Relaxed structures: I4/mmm In(101) on P6/mmm YB2(10-11)

5 cells of In(101) on 3 of YB2(10-11), with [1-1-1] along [1-210]; the film is strained by +0.5% and −0.9% in the plane and +0.5% along its normal. The learned potential PET-MAD placed the film on the substrate, for up to three pairs of terminations. DFT then relaxed up to 6 Å on each side of the interface, with the rest of the substrate held and the rest of the film rigid, and the same atoms of each slab alone.

The interface (B36In25Y18), relaxed in r2SCAN+rVV10:
79
Lattice="3.2958 0 0 -1.6479 14.402 0 0 0 38.4" pbc="T T F"
Y 1.649 1.038 6.648
Y 0.001 5.839 6.648
Y 1.648 10.639 6.648
B 0.002 3.169 6.689
B 1.65 7.969 6.689
B 0.002 12.77 6.689
B 1.649 3.718 7.154
B 0.001 8.519 7.154
B 1.649 13.319 7.154
B 0 0.155 8.696
B 1.648 4.955 8.696
B 0 9.756 8.696
Y 0 2.795 9.134
Y 1.648 7.595 9.134
Y 0 12.396 9.134
B 1.647 0.694 9.421
B -0.001 5.494 9.421
B 1.647 10.295 9.421
B 1.649 1.82 11.001
B 0.001 6.621 11.001
B 1.649 11.421 11.001
Y 1.648 4.51 11.374
Y 0 9.311 11.374
Y 1.648 14.112 11.374
B 0 2.393 11.757
B 1.648 7.194 11.757
B 0 11.994 11.757
B 0 3.524 13.287
B 1.648 8.325 13.287
B 0 13.126 13.287
Y 1.648 1.407 13.669
Y 0 6.207 13.669
Y 1.648 11.008 13.669
B 1.649 4.092 14.037
B 0.001 8.893 14.039
B 1.649 13.687 14.037
B 0 0.407 15.566
B 1.648 5.214 15.592
B 0 10.014 15.593
Y 0.001 3.141 15.921
Y 1.648 7.913 15.926
Y 0.001 12.725 15.947
B 1.649 0.965 16.316
B 0.001 5.752 16.347
B 1.649 10.552 16.348
B 1.649 2.121 17.729
B 0.001 6.891 17.789
B 1.65 11.704 17.839
Y 0.002 0.038 18.324
B 0 2.625 18.339
Y 0 9.577 18.317
B 1.649 7.411 18.364
B 0.002 12.26 18.422
Y 1.648 4.779 18.458
In 1.653 11.374 20.493
In 0.015 2.457 20.692
In 1.648 8.065 20.715
In 0.007 13.947 21.033
In -0.018 5.451 21.356
In 0.036 8.002 23.521
In 1.674 10.841 23.586
In -0.026 2.222 23.665
In 1.641 5.087 23.912
In -0.016 13.726 23.908
In 1.598 1.197 26.393
In -0.05 4.077 26.393
In 1.598 6.957 26.393
In -0.05 9.838 26.393
In 1.598 12.718 26.393
In 3.265 0.253 29.037
In 1.617 3.134 29.037
In -0.031 6.014 29.037
In 1.617 8.894 29.037
In -0.031 11.775 29.037
In -0.015 2.175 31.749
In 1.633 5.055 31.749
In -0.015 7.935 31.749
In 1.633 10.816 31.749
In -0.015 13.696 31.749

The strained slab of I4/mmm In(101) alone (In25), relaxed in r2SCAN+rVV10:
25
Lattice="3.2958 0 0 -1.6479 14.402 0 0 0 24" pbc="T T F"
In 0.012 0.009 6.668
In 1.674 2.886 6.67
In 0.056 5.765 6.654
In 1.686 8.647 6.675
In 0.024 11.528 6.665
In 0.036 1.91 9.369
In 1.69 4.792 9.363
In 0.036 7.667 9.365
In 1.661 10.552 9.372
In 0.015 13.429 9.364
In 1.701 0.955 11.991
In 0.053 3.836 11.991
In 1.701 6.716 11.991
In 0.053 9.597 11.991
In 1.701 12.477 11.991
In 0.072 0.012 14.634
In 1.72 2.892 14.634
In 0.072 5.773 14.634
In 1.72 8.653 14.634
In 0.072 11.533 14.634
In 0.088 1.933 17.346
In 1.736 4.814 17.346
In 0.088 7.694 17.346
In 1.736 10.575 17.346
In 0.088 13.455 17.346
